Relaxed structures from a DFT study of the coincidence interface of Al3Sc(111) with O-terminated α-quartz SiO2(0001)

They can include metastable forms and reference structures, such as a clean host or a free molecule. Learned potentials proposed many of the starting structures, and made any amorphous part.

A slab (Al33O48Sc11Si20), relaxed in r2SCAN with the first 12 atoms held:
112
Lattice="8.6688 5.0049 0 -8.6688 5.0049 0 0 0 31.2571" pbc="T T F"
Si -1.676 3.036 24.091
Si -6.011 5.538 24.091
Si 2.658 5.538 24.091
Si -1.676 8.041 24.091
O 2.416 2.019 24.729
O -1.918 4.522 24.729
O 6.751 4.522 24.729
O 2.416 7.024 24.729
O -1.166 2.019 25.257
O -5.5 4.522 25.257
O 3.169 4.522 25.257
O -1.166 7.024 25.257
Al 3.121 1.867 7.545
Al -6.955 4.415 7.546
Al -2.659 1.861 7.579
Al 0.3 1.865 7.57
Al -1.179 4.418 7.606
Al 4.578 4.397 7.581
Al -2.606 6.876 7.572
Al 0.211 6.867 7.566
Al 3.193 6.86 7.568
Sc -4.067 4.369 7.711
Sc 7.472 4.378 7.737
Sc 1.711 4.389 7.794
Al 0.284 0.197 9.987
Al -4.074 2.649 10.021
Al 1.712 2.658 10.01
Al -5.522 5.195 9.978
Al -2.633 5.212 10.044
Al -1.205 7.666 10.003
Sc 1.715 7.689 10.034
Sc -1.178 2.695 10.082
Sc 4.565 2.701 10.09
Al 0.236 5.232 10.058
Al 3.161 5.204 10.116
Al 6.02 5.198 10.065
Sc -6.897 6.011 12.346
Al 0.238 8.528 12.267
Al -1.14 0.986 12.409
Al -5.531 3.514 12.376
Al -2.675 3.557 12.402
Al 0.315 3.607 12.352
Al -4.091 6.047 12.428
Al 6.045 3.589 12.45
Sc -1.221 6.077 12.45
Sc 4.636 6.062 12.504
Al 3.183 3.565 12.588
Al 1.74 6.085 12.679
Al -7.902 4.791 14.514
Al 1.347 2.529 14.569
Al -1.096 4.081 14.602
Al -2.721 6.825 14.668
Al 0.112 6.72 14.843
Al -1.702 1.42 14.933
Sc -4.222 4.227 14.874
Sc 3.759 4.429 15.443
O 5.339 5.924 15.61
O 0.763 8.256 15.694
O 4.784 2.795 15.87
O -0.159 5.181 15.895
O 8.104 5.272 15.854
O 1.858 3.539 16.036
O -3.094 5.567 16.038
O -4.835 2.998 16.235
Si 4.685 6.821 16.863
Si 0.033 9.141 16.914
Si 0.638 4.205 16.96
Si -3.928 6.587 17.025
O -5.333 5.862 17.3
O 3.708 5.581 17.405
O -0.361 3.094 17.547
O -1.043 8.143 17.52
O -2.85 2.317 17.857
O -7.623 4.835 17.935
O 1.253 5.135 18.087
O -3.281 7.184 18.346
Si -6.264 5.464 18.62
Si -1.558 2.902 18.676
Si 2.689 5.45 18.76
Si -1.909 7.884 18.899
O -1.871 4.335 19.312
O 2.189 1.844 19.384
O 2.62 6.893 19.38
O 6.546 4.33 19.515
O -5.547 4.378 19.545
O 3.185 4.235 19.644
O -1.124 1.762 19.687
O -1.144 6.82 19.792
Si 2.858 2.864 20.501
Si -1.42 5.379 20.519
Si 2.955 8.051 20.494
Si 7.181 5.438 20.564
O -4.399 7.351 21.04
O -0.011 4.907 21.097
O -0.083 9.932 21.108
O -4.318 2.647 21.153
O -2.627 5.511 21.546
O 1.729 8.156 21.495
O 1.755 3.092 21.614
O 6.034 5.712 21.615
Si 0.611 4.008 22.333
Si -3.722 6.484 22.283
Si 4.903 6.636 22.337
Si 0.605 9.032 22.305
O -0.588 3.077 22.842
O 3.709 5.68 22.807
O -4.897 5.576 22.863
O -0.538 8.08 22.877
O -7.362 4.995 23.346
O -3.003 7.482 23.291
O -3.078 2.522 23.446
O 1.288 4.972 23.393

A slab (Al39O48Sc13Si20), relaxed in r2SCAN with the first 12 atoms held:
120
Lattice="8.6688 5.0049 0 -8.6688 5.0049 0 0 0 31.2571" pbc="T T F"
Si 1.676 1.969 24.091
Si -2.658 4.472 24.091
Si 6.011 4.472 24.091
Si 1.676 6.974 24.091
O -2.416 2.986 24.729
O -6.751 5.488 24.729
O 1.918 5.488 24.729
O -2.416 7.991 24.729
O 1.166 2.986 25.257
O -3.169 5.488 25.257
O 5.5 5.488 25.257
O 1.166 7.991 25.257
Al -1.002 1.857 5.986
Al 1.835 1.866 6.014
Al -2.475 4.405 5.989
Al 3.311 4.405 5.991
Al -3.906 6.877 5.989
Al -1.055 6.863 5.964
Al 1.884 6.86 5.985
Al 4.733 6.859 5.99
Al 0.404 9.418 5.982
Sc -5.367 4.377 6.145
Sc 6.196 4.376 6.14
Sc 0.415 4.377 6.152
Al -3.908 5.225 8.436
Al -1.057 5.228 8.425
Al 1.89 5.237 8.431
Al 4.731 5.226 8.436
Al 7.682 5.238 8.426
Al -2.482 7.683 8.419
Al 3.306 7.692 8.433
Sc -2.47 2.719 8.505
Al 0.421 2.691 8.462
Sc 3.292 2.711 8.545
Al -6.83 5.23 8.456
Sc 0.42 7.718 8.481
Sc -2.472 6.052 10.748
Sc 0.389 1.071 10.849
Al 0.435 6.044 10.822
Sc 3.335 6.044 10.78
Al 6.201 6.048 10.825
Al -1.003 8.554 10.817
Al 1.859 3.535 10.942
Al 4.708 3.513 10.877
Al -3.913 3.565 10.903
Al -1.05 3.561 10.906
Al -5.38 6.012 10.912
Al 1.864 8.561 10.886
Al 1.841 6.849 13.084
Al -0.981 6.937 13.074
Sc 6.181 4.348 13.172
Al -2.463 4.355 13.225
Al -3.956 6.852 13.187
Al 4.919 6.861 13.171
Al 0.418 9.378 13.167
Al 1.88 1.953 13.312
Al 3.353 4.407 13.331
Sc 0.403 4.446 13.386
Sc -5.363 4.295 13.639
Al -1.012 1.776 13.839
Al -2.435 7.637 15.363
O -0.511 1.811 15.649
O -5.582 3.603 15.631
O 0.231 4.52 15.705
Al 5.261 5.298 15.661
Sc 1.075 8.02 15.713
Al 1.05 2.947 15.875
O -0.93 6.876 15.914
O 2.694 3.452 16.205
O 4.982 6.896 16.213
O -3.65 7.082 16.466
O 0.548 9.547 16.664
Si -4.568 3.079 16.829
Si -0.302 5.639 16.763
Si -0.256 0.855 16.971
Si 3.919 3.015 17.133
O 0.979 6.533 17.342
O -3.655 4.279 17.395
O 4.786 4.462 17.413
O 0.821 2.014 17.566
O 7.115 5.475 17.826
O -1.18 4.987 17.907
O 3.184 7.519 18.047
O 3.305 2.398 18.478
Si -2.607 4.569 18.613
Si 5.918 4.724 18.663
Si 1.875 6.882 18.736
Si 1.825 1.968 18.952
O -2.433 8.288 19.268
O -2.371 3.203 19.413
O -6.886 5.445 19.357
O 2.054 5.447 19.395
O -3.093 5.78 19.532
O 5.365 5.765 19.703
O 1.162 7.962 19.684
O 1.188 3.032 19.934
Si -2.859 7.137 20.407
Si -2.892 2.12 20.524
Si -7.308 4.364 20.523
Si 1.472 4.495 20.611
O -4.281 2.58 21.145
O 0.068 5.058 21.102
O -4.245 7.55 21.098
O -0.028 9.884 21.125
O -1.651 6.962 21.432
O -1.684 1.842 21.52
O -6.117 4.321 21.572
O 2.634 4.397 21.679
Si -0.587 0.909 22.294
Si 3.774 3.433 22.333
Si -4.951 3.475 22.342
Si -0.605 6.014 22.265
O 0.608 1.842 22.816
O 4.939 4.393 22.848
O 0.573 6.929 22.849
O -3.803 4.438 22.888
O -1.348 5.073 23.31
O 3.067 2.47 23.38
O 7.381 5.031 23.409
O 3.052 7.504 23.401

A slab (Al39O48Sc13Si20), relaxed in r2SCAN with the first 12 atoms held:
120
Lattice="8.6688 5.0049 0 -8.6688 5.0049 0 0 0 31.2571" pbc="T T F"
Si 1.676 1.969 24.091
Si -2.658 4.472 24.091
Si 6.011 4.472 24.091
Si 1.676 6.974 24.091
O -2.416 2.986 24.729
O -6.751 5.488 24.729
O 1.918 5.488 24.729
O -2.416 7.991 24.729
O 1.166 2.986 25.257
O -3.169 5.488 25.257
O 5.5 5.488 25.257
O 1.166 7.991 25.257
Al -1.075 1.87 5.991
Al 1.763 1.879 6.018
Al -2.548 4.422 5.988
Al 3.237 4.42 5.994
Al -3.979 6.891 5.99
Al -1.125 6.88 5.967
Al 1.809 6.875 5.99
Al 4.659 6.874 5.99
Al 0.33 9.432 5.989
Sc -5.441 4.393 6.146
Sc 6.123 4.391 6.142
Sc 0.342 4.391 6.152
Al -3.979 5.241 8.433
Al -1.129 5.243 8.427
Al 4.656 5.242 8.436
Al 1.816 5.251 8.434
Al 7.612 5.252 8.434
Al -2.552 7.7 8.422
Al 3.233 7.708 8.433
Sc -2.543 2.733 8.497
Al 0.349 2.703 8.468
Sc 3.221 2.727 8.542
Al -6.904 5.246 8.463
Sc 0.348 7.73 8.492
Sc -2.545 6.065 10.752
Al 0.36 6.057 10.831
Sc 3.257 6.066 10.787
Al 6.13 6.069 10.817
Al -1.079 8.568 10.819
Sc 0.32 1.08 10.879
Al 4.636 3.533 10.867
Al -3.982 3.58 10.882
Al -1.119 3.574 10.889
Al 1.789 3.552 10.935
Al -5.448 6.033 10.897
Al 1.78 8.572 10.897
Al -1.065 6.948 13.096
Al 1.749 6.868 13.115
Al 4.845 6.884 13.145
Al -2.525 4.356 13.205
Sc 6.097 4.382 13.155
Al -4.021 6.885 13.175
Al 0.326 9.349 13.212
Al 1.828 1.972 13.308
Al 3.28 4.44 13.341
Sc 0.339 4.44 13.371
Sc -5.434 4.327 13.541
Al -1.074 1.775 13.834
Al -2.49 7.713 15.338
O -5.541 3.69 15.514
O -0.53 1.799 15.635
Al 5.233 5.372 15.647
O 0.209 4.507 15.68
O -1 6.818 15.711
Al 1.053 2.944 15.847
Sc 1.209 7.899 15.895
O 2.677 3.493 16.223
O 4.983 6.952 16.314
O -3.66 7.108 16.467
O 0.498 9.491 16.591
Si -0.525 5.579 16.659
Si -4.685 3.096 16.781
Si -0.257 0.825 16.934
Si 3.91 3.046 17.135
O 4.785 4.487 17.416
O 0.848 1.963 17.524
O 0.541 6.489 17.521
O -1.534 4.842 17.617
O 2.715 7.425 17.598
O -4.046 4.246 17.679
O 7.138 5.474 17.838
O 3.306 2.41 18.478
Si -2.767 4.545 18.642
Si 5.921 4.743 18.658
Si 1.656 6.831 18.709
Si 1.825 1.961 18.928
O -2.427 8.313 19.278
O -2.379 3.22 19.446
O -6.878 5.443 19.358
O 2.053 5.444 19.364
O -3.064 5.808 19.555
O 5.35 5.789 19.687
O 1.176 7.971 19.709
O 1.164 3.035 19.89
Si -2.846 7.167 20.421
Si -2.906 2.123 20.54
Si -7.307 4.383 20.539
Si 1.465 4.486 20.588
O -4.306 2.59 21.135
O 4.43 2.557 21.104
O 0.068 5.08 21.07
O -0.034 9.901 21.12
O -1.637 6.99 21.443
O -1.707 1.838 21.539
O -6.124 4.341 21.592
O 2.629 4.389 21.651
Si -0.593 0.914 22.303
Si 3.771 3.443 22.333
Si -4.957 3.481 22.349
Si -0.602 6.017 22.261
O 0.604 1.848 22.814
O 4.931 4.409 22.849
O 0.583 6.923 22.841
O -3.799 4.437 22.883
O -1.349 5.067 23.293
O 3.062 2.48 23.376
O 7.385 5.023 23.41
O 3.054 7.505 23.404

A slab (Al42O48Sc14Si20), relaxed in r2SCAN with the first 12 atoms held:
124
Lattice="8.6688 5.0049 0 -8.6688 5.0049 0 0 0 31.2571" pbc="T T F"
Si -1.676 3.036 24.091
Si -6.011 5.538 24.091
Si 2.658 5.538 24.091
Si -1.676 8.041 24.091
O 2.416 2.019 24.729
O -1.918 4.522 24.729
O 6.751 4.522 24.729
O 2.416 7.024 24.729
O -1.166 2.019 25.257
O -5.5 4.522 25.257
O 3.169 4.522 25.257
O -1.166 7.024 25.257
Al -0.955 1.884 5.241
Al -2.378 4.348 5.243
Al -3.844 6.889 5.247
Al 0.511 9.354 5.238
Al -5.313 4.343 5.254
Al 0.471 4.347 5.263
Al 6.243 4.345 5.257
Al 3.4 4.351 5.266
Al 1.938 6.88 5.257
Sc 1.936 1.859 5.4
Sc -0.957 6.863 5.391
Sc 4.83 6.862 5.411
Al -2.363 2.715 7.705
Al 0.471 2.71 7.707
Al 3.413 2.712 7.702
Al -6.733 5.167 7.686
Al -0.951 5.173 7.699
Al 4.828 5.163 7.72
Al -2.426 7.712 7.7
Al 0.52 7.713 7.679
Al 3.366 7.705 7.71
Sc -3.842 5.186 7.766
Sc 1.947 5.201 7.809
Sc 7.715 5.205 7.761
Al -0.955 8.529 10.043
Al 0.463 1.012 10.098
Al -3.842 3.522 10.141
Sc -0.956 3.539 10.126
Al 1.926 3.542 10.113
Sc 4.808 3.522 10.148
Al -5.289 6.013 10.069
Al -2.441 6.001 10.107
Al 0.483 6.018 10.099
Al 6.261 6.036 10.128
Sc 1.938 8.512 10.072
Al 3.387 6.023 10.163
Sc 1.953 1.887 12.382
Al -5.315 4.345 12.438
Al 6.406 4.421 12.414
Sc -0.969 6.854 12.376
Al 0.483 9.352 12.392
Al -3.857 6.772 12.458
Al -0.935 1.869 12.565
Al 0.493 4.389 12.558
Al 1.887 6.797 12.556
Sc 4.811 6.876 12.555
Al -2.352 4.319 12.681
Al 3.354 4.369 12.735
Al -6.994 5.311 14.557
Al -2.427 7.526 14.626
Al 5.241 4.876 14.755
Al 2.567 7.865 14.854
Al 2.42 2.876 15.009
Al 0.012 6.574 14.954
Sc -4.16 4.821 15.08
Sc -0.824 1.837 15.539
O 0.836 3.174 15.808
O -8.448 5.13 15.792
O -4.636 2.922 15.937
O -3.219 6.462 15.862
O 5.86 6.086 16.02
O 1.151 7.67 16.03
O -0.44 5.402 16.138
O 3.419 3.012 16.443
Si 0.235 4.212 16.931
Si 0.479 8.923 16.903
Si 4.699 6.82 16.958
Si -4.187 7.014 17.084
O -0.924 3.104 17.415
O 3.595 5.74 17.391
O -0.892 8.314 17.444
O -4.88 5.575 17.483
O -7.264 4.599 18.004
O 1.231 4.746 18.045
O -3.288 2.552 18.196
O -3.286 7.641 18.229
Si -5.968 5.298 18.716
Si 2.602 5.376 18.671
Si -1.866 3.031 18.818
Si -1.836 8.102 18.784
O 2.404 1.739 19.339
O -1.916 4.53 19.325
O 6.69 4.546 19.42
O 2.352 6.775 19.409
O 3.222 4.237 19.593
O -5.388 4.226 19.726
O -1.198 6.983 19.726
O -1.223 1.966 19.803
Si 2.87 2.887 20.45
Si -1.435 5.57 20.519
Si 2.908 7.854 20.529
Si 7.258 5.536 20.591
O -8.656 5 21.083
O -0.046 5.051 21.104
O 4.315 7.363 21.106
O -4.419 7.456 21.119
O 1.646 3.121 21.441
O -2.622 5.645 21.566
O 1.728 8.098 21.567
O 6.146 5.618 21.716
Si 0.583 4.057 22.266
Si -3.751 6.551 22.32
Si 0.612 9.045 22.297
Si 4.955 6.519 22.366
O -0.595 3.126 22.826
O -0.585 8.129 22.835
O -4.904 5.591 22.864
O 3.784 5.572 22.884
O 1.323 4.963 23.339
O -3.068 2.525 23.406
O -7.368 4.985 23.37
O -3.046 7.507 23.374

A slab (Al42O48Sc14Si20), relaxed in r2SCAN with the first 12 atoms held:
124
Lattice="8.6688 5.0049 0 -8.6688 5.0049 0 0 0 31.2571" pbc="T T F"
Si -1.676 3.036 24.091
Si -6.011 5.538 24.091
Si 2.658 5.538 24.091
Si -1.676 8.041 24.091
O 2.416 2.019 24.729
O -1.918 4.522 24.729
O 6.751 4.522 24.729
O 2.416 7.024 24.729
O -1.166 2.019 25.257
O -5.5 4.522 25.257
O 3.169 4.522 25.257
O -1.166 7.024 25.257
Al 0.298 0.506 5.23
Al -4.058 2.968 5.23
Al -1.13 2.974 5.218
Al 1.731 2.981 5.223
Al -2.592 5.517 5.234
Al 3.182 5.505 5.237
Al -1.171 7.978 5.247
Al 1.761 7.975 5.24
Al 4.653 2.97 5.253
Sc -5.479 5.488 5.398
Sc 0.295 5.486 5.381
Sc 6.075 5.487 5.4
Al -1.124 1.336 7.677
Al 1.721 1.331 7.678
Al -5.486 3.784 7.68
Al 0.297 3.8 7.674
Al 6.074 3.79 7.706
Al -4.005 6.343 7.704
Al -1.178 6.345 7.688
Al 1.752 6.328 7.69
Al 4.6 6.333 7.685
Sc -2.596 3.822 7.757
Sc 3.185 3.812 7.791
Sc 0.291 8.83 7.782
Sc 0.316 2.156 10.017
Al -2.58 2.16 10.063
Al 1.754 4.641 10.133
Al -6.929 4.652 10.096
Al -4.04 4.669 10.087
Al -1.155 4.668 10.088
Al 4.622 4.65 10.125
Al 7.54 4.665 10.134
Al 0.291 7.15 10.092
Sc 3.176 7.131 10.074
Al 3.194 2.171 10.158
Sc -2.572 7.198 10.155
Al -4.055 2.978 12.337
Al -1.09 3.023 12.38
Al -2.641 5.464 12.417
Al 1.69 7.988 12.438
Al 0.279 0.47 12.469
Sc -5.559 5.423 12.482
Sc 0.255 5.524 12.463
Sc 6.089 5.532 12.452
Al 1.733 2.99 12.555
Al 4.575 2.995 12.576
Al 3.162 5.494 12.562
Al -1.191 8.028 12.844
Al -2.723 2.565 14.519
Al -4.343 6.099 14.691
Al -5.619 3.599 14.778
Al -1.504 4.95 14.838
Al 0.648 6.732 14.89
Sc 0.132 2.137 15.011
Al 6.802 4.956 15.073
Sc 3.313 4.062 15.277
O -4.342 2.536 15.668
O -2.9 5.677 15.807
O 1.479 8.15 15.795
O -0.289 0.173 16.006
O 4.057 2.345 16.046
O 1.428 3.53 16.026
O 5.297 5.088 16.09
O -0.22 5.557 16.136
Si 4.675 6.412 16.843
Si 0.762 9.238 16.864
Si 0.413 4.312 17.04
Si -3.493 6.633 17.025
O 3.281 5.709 17.334
O -0.703 3.166 17.362
O -6.732 5.152 17.457
O -2.423 7.681 17.523
O -3.076 2.152 17.924
O 0.014 8.352 17.953
O -4.246 5.742 18.101
O 1.064 4.924 18.348
Si -1.743 2.823 18.631
Si -5.752 5.567 18.724
Si -1.373 7.997 18.741
Si 2.505 5.5 18.815
O 2.424 1.979 19.276
O -2 4.221 19.351
O 2.394 6.95 19.425
O 6.742 4.282 19.482
O -1.085 1.725 19.571
O -1.194 6.686 19.603
O 3.252 4.406 19.695
O -5.66 4.406 19.788
Si 2.92 2.995 20.485
Si -1.495 5.336 20.471
Si 7.265 5.434 20.529
Si 2.876 8.004 20.589
O -4.363 2.531 21.117
O -0.092 4.915 21.099
O -4.369 7.464 21.076
O 0.004 9.981 21.124
O 1.724 3.134 21.516
O -2.677 5.558 21.504
O 6.078 5.697 21.544
O 1.721 8.084 21.668
Si 0.595 4.023 22.302
Si -3.742 6.525 22.285
Si 4.934 6.577 22.31
Si 0.6 9.051 22.351
O -4.933 5.607 22.832
O 3.764 5.625 22.841
O -0.594 8.118 22.845
O -0.562 3.071 22.86
O 1.307 4.987 23.344
O -3.019 7.461 23.343
O -3.048 2.511 23.386
O -7.394 5.006 23.412

A slab (Al60O48Sc20Si20), relaxed in r2SCAN with the first 24 atoms held:
148
Lattice="8.6688 5.0049 0 -8.6688 5.0049 0 0 0 38.6258" pbc="T T F"
Si -1.861 3.516 14.746
Si -6.321 6.066 14.769
Si 2.376 6.011 14.888
Si -1.43 8.113 14.95
O 2.099 2.583 15.161
O -2.145 4.993 15.26
O 1.904 7.372 15.626
O 7.324 4.431 15.887
O -1.459 2.54 16
O 2.559 5.065 16.249
O -6.46 5.19 16.196
O -0.917 7.055 16.171
Al 2.22 3.282 16.824
Al -2.137 5.674 16.908
Al 2.312 8.431 17.051
Sc 6.624 5.895 17.273
Al -0.446 3.307 17.404
Sc 0.767 5.935 17.363
Al -0.732 8.459 17.487
Al 0.95 0.931 17.63
Al -3.807 3.241 17.622
Al 5.022 3.236 17.607
Al 3.835 5.717 17.577
Sc -4.898 5.805 17.635
O -3.754 6.92 6.142
O 0.233 4.504 6.327
O 5.62 6.516 6.287
O 1.119 9.09 6.421
O 6.389 5.56 7.301
O 1.826 8.038 7.376
O 3.056 3.279 7.558
Si -4.339 7.135 7.566
O 1.777 2.689 7.673
Si 0.628 3.964 7.73
Si 5.166 6.493 7.844
Si 0.671 9.019 7.98
O 3.798 5.846 8.315
O -4.983 5.855 8.355
O -0.73 8.43 8.44
O -0.536 3.215 8.603
O -3.336 7.834 8.667
O -3.135 2.689 8.847
O 1.275 5.04 8.787
O -7.506 5.133 9.033
Si 2.639 5.58 9.399
Si -2.011 8.295 9.406
Si -6.038 5.643 9.529
Si -1.782 3.187 9.585
O 6.368 4.723 10.141
O 2.284 6.997 10.123
O -2.111 4.633 10.235
O 2.46 1.962 10.451
O -5.46 4.483 10.514
O 3.213 4.548 10.537
O -1.612 7.236 10.577
O -1.467 2.147 10.808
Si 2.846 8.076 11.163
Si 6.973 5.646 11.314
Si -1.711 5.792 11.264
Si 2.838 3.22 11.367
O 8.363 4.986 11.809
O -0.281 5.439 11.944
O 4.168 7.48 11.875
O 1.553 3.539 12.297
O 1.725 8.298 12.321
O 4.073 2.844 12.369
O -2.825 5.869 12.458
O 5.956 5.694 12.606
Si 0.579 9.246 12.91
Si 0.439 4.449 12.983
Si 4.851 6.754 13.119
Si -3.776 6.834 13.316
O -0.641 3.483 13.695
O -7.428 5.403 13.826
O -0.362 8.246 13.781
O 3.722 5.995 14.035
O -3.177 2.853 14.098
O 1.113 5.393 14.137
O -4.816 5.909 14.187
O -2.878 7.716 14.384
Sc -2.068 4.221 19.678
Al 2.332 6.65 19.709
Sc 0.824 9.11 19.73
Al -0.65 1.688 19.786
Al 0.846 4.214 19.783
Al 6.563 4.189 19.76
Al -0.624 6.663 19.787
Al 2.265 1.632 19.862
Sc 3.682 4.124 19.934
Al -4.955 4.166 19.921
Al 5.187 6.647 19.857
Al -3.53 6.694 19.906
Al -2.068 2.502 22.145
Al -0.632 5.002 22.14
Sc 0.82 2.503 22.164
Al 3.713 2.476 22.221
Al -6.419 4.986 22.183
Al -3.508 4.979 22.185
Al 2.24 5.006 22.182
Al 5.156 5.005 22.212
Al 8.043 5.008 22.154
Sc -2.063 7.519 22.169
Al 0.814 7.497 22.156
Sc 3.695 7.479 22.195
Al 0.814 0.832 24.53
Al -3.521 3.329 24.537
Al -0.625 3.333 24.532
Al 5.155 3.327 24.548
Al -2.071 5.842 24.537
Sc 0.813 5.839 24.53
Sc 6.598 5.835 24.532
Al -0.625 8.338 24.533
Al 2.257 8.332 24.548
Al 2.249 3.331 24.553
Sc -4.968 5.826 24.551
Al 3.702 5.834 24.557
Al -0.632 1.668 26.897
Al 2.259 1.661 26.911
Al -4.969 4.166 26.912
Sc -2.076 4.167 26.868
Al 0.806 4.174 26.924
Sc 3.696 4.164 26.912
Al 6.595 4.168 26.901
Al -3.519 6.667 26.899
Al -0.628 6.663 26.919
Al 2.248 6.662 26.931
Al 5.147 6.664 26.907
Sc 0.813 9.17 26.901
Al -2.052 2.547 29.249
Sc 0.817 2.455 29.269
Al 3.706 2.501 29.271
Al -6.428 4.94 29.303
Al -3.467 4.994 29.252
Al -0.617 5.009 29.35
Al 5.085 5.014 29.304
Al 8.043 5.003 29.268
Sc -2.112 7.529 29.264
Sc 3.722 7.513 29.283
Al 2.187 4.994 29.404
Al 0.772 7.447 29.404
Sc -4.869 5.772 31.549
Sc 6.586 5.949 31.55
Al 2.412 3.282 31.617
Al 3.604 5.76 31.632
Al 2.145 8.289 31.632
Al -0.598 8.494 31.612
Al 0.9 0.72 31.712
Al 5.098 3.458 31.709

A slab (Al60O48Sc20Si20, net moment 1.6 μB), relaxed in r2SCAN with the first 24 atoms held:
148
Lattice="8.6688 5.0049 0 -8.6688 5.0049 0 0 0 38.6258" pbc="T T F"
Si -1.861 3.516 14.746
Si -6.321 6.066 14.769
Si 2.376 6.011 14.888
Si -1.43 8.113 14.95
O 2.099 2.583 15.161
O -2.145 4.993 15.26
O 1.904 7.372 15.626
O 7.324 4.431 15.887
O -1.459 2.54 16
O 2.559 5.065 16.249
O -6.46 5.19 16.196
O -0.917 7.055 16.171
Al 2.22 3.282 16.824
Al -2.137 5.674 16.908
Al 2.312 8.431 17.051
Sc 6.624 5.895 17.273
Al -0.446 3.307 17.404
Sc 0.767 5.935 17.363
Al -0.732 8.459 17.487
Al 0.95 0.931 17.63
Al -3.807 3.241 17.622
Al 5.022 3.236 17.607
Al 3.835 5.717 17.577
Sc -4.898 5.805 17.635
O -3.623 6.896 6.182
O 5.613 6.523 6.275
O 0.313 4.594 6.371
O 1.131 9.076 6.429
O 3.015 3.19 7.243
O 6.409 5.557 7.292
O 1.833 8.018 7.427
Si -4.372 7.161 7.567
O 1.746 2.622 7.679
Si 0.677 3.917 7.769
Si 5.177 6.473 7.832
Si 0.672 9.013 7.978
O 3.816 5.803 8.307
O -4.998 5.881 8.347
O -0.742 8.433 8.429
O -0.553 3.215 8.564
O -3.352 7.868 8.628
O -3.14 2.671 8.842
O 1.303 5.028 8.778
O -7.525 5.139 9.033
Si 2.665 5.577 9.404
Si -2.022 8.301 9.393
Si -6.058 5.65 9.521
Si -1.786 3.173 9.574
O 6.356 4.718 10.139
O 2.303 6.988 10.121
O -2.106 4.618 10.223
O 2.457 1.958 10.458
O -5.458 4.48 10.481
O 3.225 4.531 10.529
O -1.646 7.218 10.544
O -1.446 2.134 10.785
Si 2.853 8.083 11.156
Si 6.972 5.641 11.311
Si -1.724 5.784 11.256
Si 2.834 3.216 11.376
O 8.357 4.975 11.804
O -0.291 5.449 11.937
O 4.176 7.497 11.87
O 1.54 3.552 12.282
O 1.725 8.306 12.302
O 4.066 2.843 12.376
O -2.841 5.862 12.441
O 5.952 5.703 12.594
Si 0.579 9.246 12.91
Si 0.431 4.46 12.981
Si 4.848 6.761 13.117
Si -3.779 6.828 13.317
O -0.648 3.488 13.683
O -7.425 5.407 13.816
O -0.358 8.245 13.78
O 3.714 5.997 14.018
O -3.178 2.854 14.097
O 1.112 5.399 14.129
O -4.817 5.903 14.182
O -2.872 7.713 14.369
Sc -2.068 4.221 19.677
Al 2.332 6.65 19.708
Sc 0.825 9.11 19.729
Al -0.65 1.688 19.786
Al 0.846 4.213 19.782
Al 6.563 4.189 19.76
Al -0.625 6.663 19.786
Al 2.264 1.632 19.862
Sc 3.683 4.124 19.934
Al -4.955 4.166 19.92
Al 5.187 6.647 19.857
Al -3.53 6.694 19.905
Al -2.068 2.502 22.145
Al -0.631 5.002 22.139
Sc 0.82 2.503 22.164
Al 3.713 2.476 22.221
Al -6.419 4.986 22.182
Al -3.507 4.979 22.184
Al 2.24 5.006 22.182
Al 5.157 5.005 22.211
Al 8.043 5.008 22.154
Sc -2.063 7.518 22.168
Al 0.814 7.497 22.155
Sc 3.695 7.479 22.194
Al 0.814 0.832 24.529
Al -3.521 3.329 24.536
Al -0.624 3.333 24.532
Al 5.155 3.327 24.547
Al -2.07 5.842 24.536
Sc 0.814 5.839 24.53
Sc 6.598 5.835 24.531
Al -0.624 8.338 24.532
Al 2.257 8.331 24.547
Al 2.249 3.331 24.552
Sc -4.967 5.826 24.55
Al 3.703 5.834 24.556
Al -0.632 1.667 26.896
Al 2.259 1.661 26.911
Al -4.968 4.166 26.911
Sc -2.076 4.166 26.868
Al 0.806 4.174 26.924
Sc 3.697 4.164 26.912
Al 6.595 4.168 26.901
Al -3.518 6.667 26.898
Al -0.628 6.662 26.918
Al 2.248 6.662 26.93
Al 5.148 6.664 26.906
Sc 0.813 9.17 26.9
Al -2.052 2.547 29.248
Sc 0.818 2.456 29.268
Al 3.707 2.501 29.27
Al -6.427 4.94 29.302
Al -3.467 4.995 29.251
Al -0.617 5.009 29.349
Al 5.085 5.014 29.303
Al 8.044 5.003 29.267
Sc -2.111 7.53 29.263
Sc 3.723 7.513 29.282
Al 2.188 4.994 29.404
Al 0.773 7.447 29.404
Sc -4.869 5.772 31.55
Sc 6.587 5.949 31.549
Al 2.413 3.282 31.616
Al 3.604 5.76 31.632
Al 2.146 8.289 31.631
Al -0.597 8.494 31.612
Al 0.9 0.72 31.711
Al 5.099 3.459 31.708
